Relaxed surfaces of K3TaTe2Se2 (Pnma)

Miller indices refer to the conventional cell with roughly a = 10.0 Å, b = 11.9 Å, c = 9.7 Å. A slab's termination, or an adsorbate's site, needn't be the most stable one. Unless it was free, the lattice is the bulk crystal's, which may come from another functional.

A (112) slab (36 K, 24 Se, 12 Ta and 24 Te atoms), relaxed in r2SCAN+rVV10 with the first 48 atoms held:
96
Lattice="15.4796 0 0 -2.631 18.0311 0 0 0 30.864" pbc="T T F"
Te 7.331 0.887 12.278
K 1.099 3.026 12.576
Se 2.389 9.141 12.901
Ta 0.969 7.233 13.036
K -0.893 11.362 13.004
Se 0.823 17.906 13.059
Se 13.308 2.994 13.302
Te 10.543 6.052 13.32
Te 13.992 7.999 13.478
Se 11.227 11.057 13.495
Se 5.601 14.176 13.738
K 9.948 2.689 13.793
Ta 8.086 6.818 13.762
Se 6.666 4.91 13.896
K 7.956 11.025 14.221
Te 1.725 13.164 14.52
K -1.372 15.867 14.714
Te 10.475 14.803 14.871
K 4.471 2.538 15.021
Te 1.792 5.662 14.951
Se 7.464 17.615 15.044
K 4.105 17.041 15.107
K 13.367 0.253 15.328
Ta 4.181 13.232 15.401
K 4.744 7.346 15.536
Ta 11.299 12.398 15.463
K 13.639 5.06 15.843
Se 8.015 8.015 15.82
K 11.375 8.589 15.757
Te 0.838 1.937 15.913
Te 5.005 10.826 15.993
K 1.372 9.762 16.15
Te -1.725 12.466 16.344
K 7.524 14.605 16.643
Se 11.444 2.689 16.968
Ta 10.024 0.781 17.102
K 8.163 4.909 17.071
Se 9.879 11.453 17.126
Se 4.252 14.572 17.369
Te 1.487 17.63 17.386
Te 7.568 1.546 17.544
Se 4.803 4.605 17.562
Ta 1.662 0.365 17.828
Se -0.823 7.724 17.805
K 0.893 14.267 17.86
Se -2.389 16.488 17.963
K 1.532 4.572 18.288
Te 10.78 6.711 18.586
Te -1.736 14.489 7.864
Se 2.067 17.582 9.429
Te 1.709 12.397 9.554
Se 14.875 2.422 9.833
K 0.505 9.225 9.824
Ta -0.842 13.075 9.794
Se 13.263 11.092 10.028
K -1.335 17.355 9.983
Te 10.826 2.206 10.272
K 7.672 3.893 10.715
Te 4.129 3.303 10.83
Se 1.059 6.096 10.948
K 13.338 5.25 10.999
K 10.995 8.918 11.235
Ta 13.177 1.683 11.289
K 11.328 13.735 11.346
Ta 4.848 0.849 11.37
K 2.143 15.169 11.621
K 4.339 6.487 11.778
Te 7.285 8.436 11.822
Se -1.061 14.396 11.797
K 7.462 16.992 11.763
Te 10.96 17.176 11.855
K 4.103 11.592 12.028
K 11.377 14.038 18.836
Te 4.519 8.454 19.009
Te 8.195 17.194 19.042
K 13.772 1.112 19.086
K 8.017 8.638 19.101
Se 1.061 11.233 19.067
K 13.337 10.461 19.243
Ta 13.262 6.749 19.494
K 4.152 11.895 19.518
Ta 4.934 5.915 19.575
K 4.485 16.711 19.629
Se 1.572 1.502 19.916
K 4.773 2.349 19.865
Te 13.982 4.295 20.034
K 10.439 3.706 20.149
Te 7.284 5.393 20.592
Se 2.216 14.537 20.836
K 1.335 8.275 20.881
Se 3.236 5.177 21.031
K -0.505 16.404 21.04
Ta 0.842 12.554 21.07
Te -1.709 13.232 21.31
Se 13.413 8.048 21.435
Te 1.736 11.141 23

A (112) slab (60 K, 40 Se, 20 Ta and 40 Te atoms), relaxed in r2SCAN+rVV10 with the first 48 atoms held:
160
Lattice="15.4796 0 0 -2.631 18.0311 0 0 0 38.9973" pbc="T T F"
Te -1.725 12.466 16.344
K 7.524 14.605 16.643
Se 11.444 2.689 16.968
Ta 10.024 0.781 17.102
K 8.163 4.909 17.071
Se 9.879 11.453 17.126
Se 4.252 14.572 17.369
Te 1.487 17.63 17.386
Te 7.568 1.546 17.544
Se 4.803 4.605 17.562
Ta 1.662 0.365 17.828
Se -0.823 7.724 17.805
K 0.893 14.267 17.86
Se -2.389 16.488 17.963
K 1.532 4.572 18.288
Te 10.78 6.711 18.586
K 7.683 9.415 18.78
Te 4.051 8.351 18.938
Te 8.217 17.24 19.017
Se 1.04 11.162 19.111
K 10.895 14.116 19.088
K 13.16 10.588 19.174
K 4.312 11.831 19.395
Ta 4.874 5.945 19.53
Ta 13.236 6.779 19.468
K 13.799 0.893 19.602
K 4.95 2.136 19.823
Se 1.591 1.562 19.887
K 4.584 16.639 19.909
Te 7.263 13.515 19.98
Te 14.06 4.374 20.059
K 10.427 3.31 20.217
Te 7.331 6.013 20.411
K 1.099 8.152 20.709
Se 2.389 14.267 21.035
K -0.893 16.488 21.138
Se 3.454 5.001 21.193
Ta 0.969 12.359 21.169
Se 13.308 8.12 21.436
Te 10.543 11.178 21.453
Te -1.487 13.125 21.611
Se 11.227 16.183 21.628
Se 8.232 1.271 21.871
K 9.948 7.815 21.926
Ta 8.086 11.944 21.895
Se 6.666 10.036 22.029
K 7.956 16.151 22.355
Te 4.356 0.258 22.653
Te -1.823 14.417 7.937
Se 1.947 17.654 9.374
K 0.532 9.254 9.639
Te 1.721 12.454 9.579
Se 14.766 2.303 9.775
Ta -0.846 13.037 9.857
K -1.486 17.303 9.968
Se 13.313 11.022 10.093
Te 10.73 2.16 10.308
Te 4.106 3.443 10.562
K 7.621 3.86 10.769
Se 0.866 6.133 10.825
K 13.17 5.142 10.919
K 10.878 9.052 11.139
Ta 4.618 0.984 11.274
Ta 13.098 1.594 11.276
K 11.301 13.705 11.31
K 2.053 15.304 11.604
K 4.126 6.597 11.725
Te 6.962 8.768 11.817
K 7.229 17.017 11.788
Te 10.781 17.076 11.81
Se -1.091 14.334 11.867
K 4.088 11.488 12.066
K 1.131 3.02 12.409
Te 6.998 0.899 12.464
Se 2.979 0.185 12.838
Se 1.99 9.233 12.833
Te 10.202 6.071 12.851
Ta 0.722 7.216 12.936
K -0.904 11.24 13.123
Se 13.345 2.883 13.3
Te 13.708 7.78 13.44
Se 11.098 11.139 13.465
Ta 7.865 7.009 13.566
Se 5.699 14.096 13.725
K 10.006 2.683 13.769
Se 6.396 5.154 13.755
K 7.865 11.143 14.325
Te 1.755 13.285 14.476
K -1.358 15.918 14.668
Te 1.778 5.683 14.785
K 4.442 2.484 14.922
Te 10.525 14.847 15.003
Se 7.454 17.609 15.048
K 13.364 0.251 15.24
K 4.142 17.014 15.201
Ta 4.189 13.25 15.389
Ta 11.291 12.427 15.477
K 4.696 7.341 15.665
Se 8.004 8.034 15.718
K 11.263 8.577 15.703
K 13.762 4.918 15.839
Te 0.823 1.959 15.94
Te 4.863 10.797 15.972
K 1.311 9.797 16.158
K 1.32 2.927 22.839
Te 13.247 1.928 23.026
Te 1.808 10.765 23.057
K 4.349 7.806 23.159
K 6.847 4.147 23.294
Se 10.106 4.69 23.28
K 13.414 5.383 23.332
Ta 6.82 0.297 23.52
Ta 11.291 17.506 23.608
K 4.746 12.473 23.757
K 11.337 13.742 23.797
Se 8.026 13.146 23.949
Te 4.954 15.909 23.995
K 13.668 10.24 24.075
Te 0.853 7.042 24.213
K 1.358 14.838 24.329
Te -1.755 17.47 24.521
K 10.245 1.581 24.672
Se 11.714 7.57 25.242
K 8.105 10.042 25.229
Se 9.781 16.66 25.272
Ta 10.245 5.715 25.431
Se 7.012 1.585 25.532
Te 4.403 4.944 25.558
Se 4.765 9.842 25.698
K 3.535 1.484 25.874
Ta 1.909 5.509 26.061
Te 7.909 6.654 26.146
Se 0.641 3.492 26.164
Se -0.348 12.54 26.159
Te 11.113 11.825 26.533
K 1.499 9.704 26.589
K 14.023 1.236 26.931
Se 1.091 16.421 27.13
Te 11.149 3.956 27.181
Te 4.699 13.679 27.188
K 8.25 13.739 27.209
K 13.985 6.127 27.272
K -2.053 15.452 27.393
Ta 5.013 11.131 27.721
Ta 13.492 11.74 27.724
K 4.179 17.05 27.687
K 7.233 3.672 27.858
K 4.941 7.582 28.078
Se 1.765 6.592 28.173
K 10.49 8.864 28.228
Te 14.005 9.281 28.435
Te 7.381 10.565 28.689
Se 4.798 1.702 28.904
K 1.486 13.452 29.03
Ta 0.846 17.719 29.14
Se 3.345 10.422 29.223
Te 0.91 0.271 29.418
K 2.099 3.47 29.359
Se 13.532 13.102 29.623
Te 1.823 16.338 31.06

A (320) slab (48 K, 32 Se, 16 Ta and 32 Te atoms), relaxed in r2SCAN+rVV10 with the first 66 atoms held:
128
Lattice="9.6138 0 0 0 40.7349 0 0 0 30.6209" pbc="T T F"
K 6.786 12.86 12.324
K 1.979 24.875 12.5
Te 4.221 40.33 12.696
Te 5.393 6.43 12.778
Ta 4.611 8.921 12.833
Se 2.231 8.975 12.93
K 1.02 15.744 12.894
Se 0.707 2.207 12.968
K 6.786 31.964 13.034
K 2.828 33.742 13.24
Se 7.383 15.996 13.344
Se 8.907 22.764 13.306
K 8.594 9.227 13.379
Ta 5.003 16.05 13.44
Te 4.221 18.541 13.495
Te 5.393 25.375 13.577
K 7.635 0.096 13.773
K 2.828 12.111 13.949
Te 0.586 27.566 14.146
Te 9.028 34.401 14.227
K 3.787 2.98 14.344
Ta 0.196 36.891 14.282
Se 4.1 30.177 14.417
Se 2.576 36.945 14.379
K 7.635 19.199 14.483
K 1.979 20.978 14.689
Se 7.038 3.232 14.793
Se 5.514 10 14.755
K 5.827 37.197 14.828
Ta 9.417 3.286 14.889
Te 0.586 5.776 14.944
Te 9.028 12.611 15.026
K 6.786 28.066 15.222
K 1.979 40.081 15.399
Te 4.221 14.801 15.595
Te 5.393 21.636 15.676
Ta 4.611 24.126 15.732
Se 2.231 24.181 15.828
K 1.02 30.95 15.793
K 6.786 6.435 15.932
Se 0.707 17.413 15.866
K 2.828 8.213 16.138
Se 7.383 31.202 16.242
Se 8.907 37.97 16.204
K 8.594 24.433 16.277
Ta 5.003 31.256 16.338
Te 4.221 33.746 16.394
Te 5.393 40.581 16.475
K 7.635 15.302 16.671
K 2.828 27.316 16.848
Te 0.586 2.037 17.044
Te 9.028 8.872 17.126
Ta 0.196 11.362 17.181
K 3.787 18.185 17.242
Se 4.1 4.648 17.315
Se 2.576 11.416 17.277
K 7.635 34.405 17.381
K 1.979 36.183 17.587
K 5.827 11.668 17.726
Se 7.038 18.438 17.691
Se 5.514 25.205 17.653
Ta 9.417 18.492 17.788
Te 0.586 20.982 17.843
Te 9.028 27.817 17.924
K 6.786 2.537 18.121
K 1.979 14.552 18.297
Te 6.073 35.177 7.991
Se 3.882 39.995 8.783
K 1.861 31.422 8.898
Te 8.417 22.487 9.347
K 6.514 38.152 9.675
Se 2.33 34.616 9.795
Ta 4.698 34.231 9.974
Se 0.943 27.655 10.148
Te 5.084 31.64 10.086
K 1.077 0.465 10.279
Se 7.271 0.703 10.265
K 2.963 18.821 10.326
Ta 4.871 0.679 10.405
Te 3.825 3.072 10.369
K 8.653 34.677 10.641
Te 5.584 10.101 10.742
K 8.013 25.462 11.108
K 2.914 37.553 11.084
Se 2.522 21.965 11.217
Ta 0.145 21.6 11.378
K 7.161 3.739 11.486
Se 4.008 14.868 11.629
Te 9.386 19.008 11.575
K 3.785 28.702 11.645
K 2.174 5.79 11.812
Se 7.108 28.62 11.799
Ta 9.468 28.783 11.943
Se 5.516 35.288 11.979
K 5.816 21.989 12.081
Te 0.571 31.308 12.063
Te 9.105 38.129 12.059
K 1.009 5.423 18.54
Te 4.298 30.019 18.562
Se 0.71 32.859 18.642
Te 5.378 36.839 18.558
Ta 4.662 39.364 18.678
K 6.981 21.622 18.809
Se 2.301 39.528 18.821
Te 4.579 8.404 19.046
Se 8.815 12.544 18.992
K 8.592 39.446 18.976
K 2.354 23.673 19.135
Ta 4.952 5.813 19.243
Se 7.329 5.448 19.404
K 3.206 1.95 19.513
K 7.721 30.594 19.537
Te 0.777 17.312 19.879
K 3.846 33.471 19.98
Ta 0.064 26.734 20.216
K 7.77 8.592 20.295
Te 8.632 24.341 20.252
K 5.884 26.947 20.342
Se 2.464 26.709 20.356
Te 0.277 36.507 20.535
Se 5.75 40.492 20.472
Ta 9.504 33.916 20.647
Se 7.137 33.531 20.826
K 1.707 29.995 20.946
Te 3.61 4.925 21.274
K 6.668 36.725 21.723
Se 8.689 28.152 21.838
Te 1.267 32.97 22.63

A (121) slab (36 K, 24 Se, 12 Ta and 24 Te atoms), relaxed in r2SCAN+rVV10 with the first 54 atoms held:
96
Lattice="13.8518 0 0 -0.5068 18.215 0 0 0 31.3513" pbc="T T F"
K 10.551 10.961 12.279
Te 8.625 14.224 12.31
Ta 12.794 1.679 12.428
K 5.175 7.361 12.417
Ta 5.596 1.465 12.611
K 5.677 15.915 12.891
Te 9.692 6.818 13.001
Se 7.277 10.109 13.008
Se 3.155 10.027 13.078
Se 7.81 0.796 13.183
Te 5.227 3.955 13.303
Te 1.953 6.176 13.549
Se 13.221 9.335 13.67
Se 13.754 0.023 13.845
Se 4.024 0.104 13.775
Te 11.339 3.313 13.852
K 0.995 12.431 13.962
Ta 1.583 8.667 14.241
K 2.005 2.77 14.436
Ta 8.237 8.452 14.425
Te 11.899 14.122 14.543
K 9.973 17.385 14.574
K 8.174 4.266 15.064
Te 4.16 13.481 15.091
Se 6.506 7.208 15.489
K 8.677 12.82 15.538
K 1.632 16.269 15.528
K 12.22 6.817 15.823
K 5.175 10.266 15.814
Se 7.346 15.878 15.863
K 6.184 0.605 16.288
Te 9.692 9.605 16.26
K 3.878 5.701 16.777
Te 1.953 8.964 16.808
K 12.354 2.101 16.916
Ta 5.615 14.635 16.926
Ta 12.268 14.42 17.11
K 12.857 10.655 17.389
Te 3.019 1.558 17.5
Se 0.605 4.849 17.507
Se 10.334 4.767 17.577
Se 0.631 13.752 17.682
Te 11.899 16.91 17.802
Te 9.132 0.917 18.048
Se 6.549 4.075 18.168
Se 6.575 12.978 18.343
Se 10.697 13.06 18.273
Te 4.16 16.269 18.35
K 8.174 7.172 18.461
Ta 8.763 3.407 18.74
Ta 1.564 3.192 18.924
K 8.677 15.725 18.934
Te 5.227 8.863 19.042
K 3.301 12.125 19.073
K 11.839 12.964 7.871
K 3.541 15.846 8.285
Te 2.576 12.193 8.534
Se 9.89 15.338 8.602
Se 0.207 15.536 8.662
Te 8.88 11.364 9.106
Se 6.172 14.54 9.216
Ta 8.401 13.855 9.704
Te 5.279 1.048 10.034
Ta 1.073 13.756 9.981
K 7.753 17.421 10.034
Te 11.276 0.665 10.572
K 1.034 9.857 10.627
Se 13.11 12.516 10.944
K 1.488 18.122 11.05
K 8.866 3.292 11.346
K 5.181 12.196 11.324
K 11.813 15.633 11.308
Se 0.666 2.933 11.385
Te 2.506 14.861 11.871
K 12.864 5.736 11.957
K 0.988 17.35 19.395
Te 11.345 8.225 19.48
K 5.492 1.58 20.006
Se 13.692 1.938 19.967
K 2.038 7.453 20.043
K 8.671 10.89 20.028
K 12.364 4.965 20.302
Se 0.742 10.571 20.408
K 12.817 13.229 20.724
Te 3.083 4.206 20.779
Te 9.079 3.823 21.317
K 6.099 5.666 21.317
Ta 12.778 9.33 21.37
Ta 5.451 9.231 21.648
Se 7.68 8.547 22.136
Te 4.972 11.723 22.245
Se -0.207 7.55 22.689
Se 3.962 7.748 22.75
Te 11.276 10.893 22.817
K 10.31 7.24 23.066
K 2.013 10.122 23.481
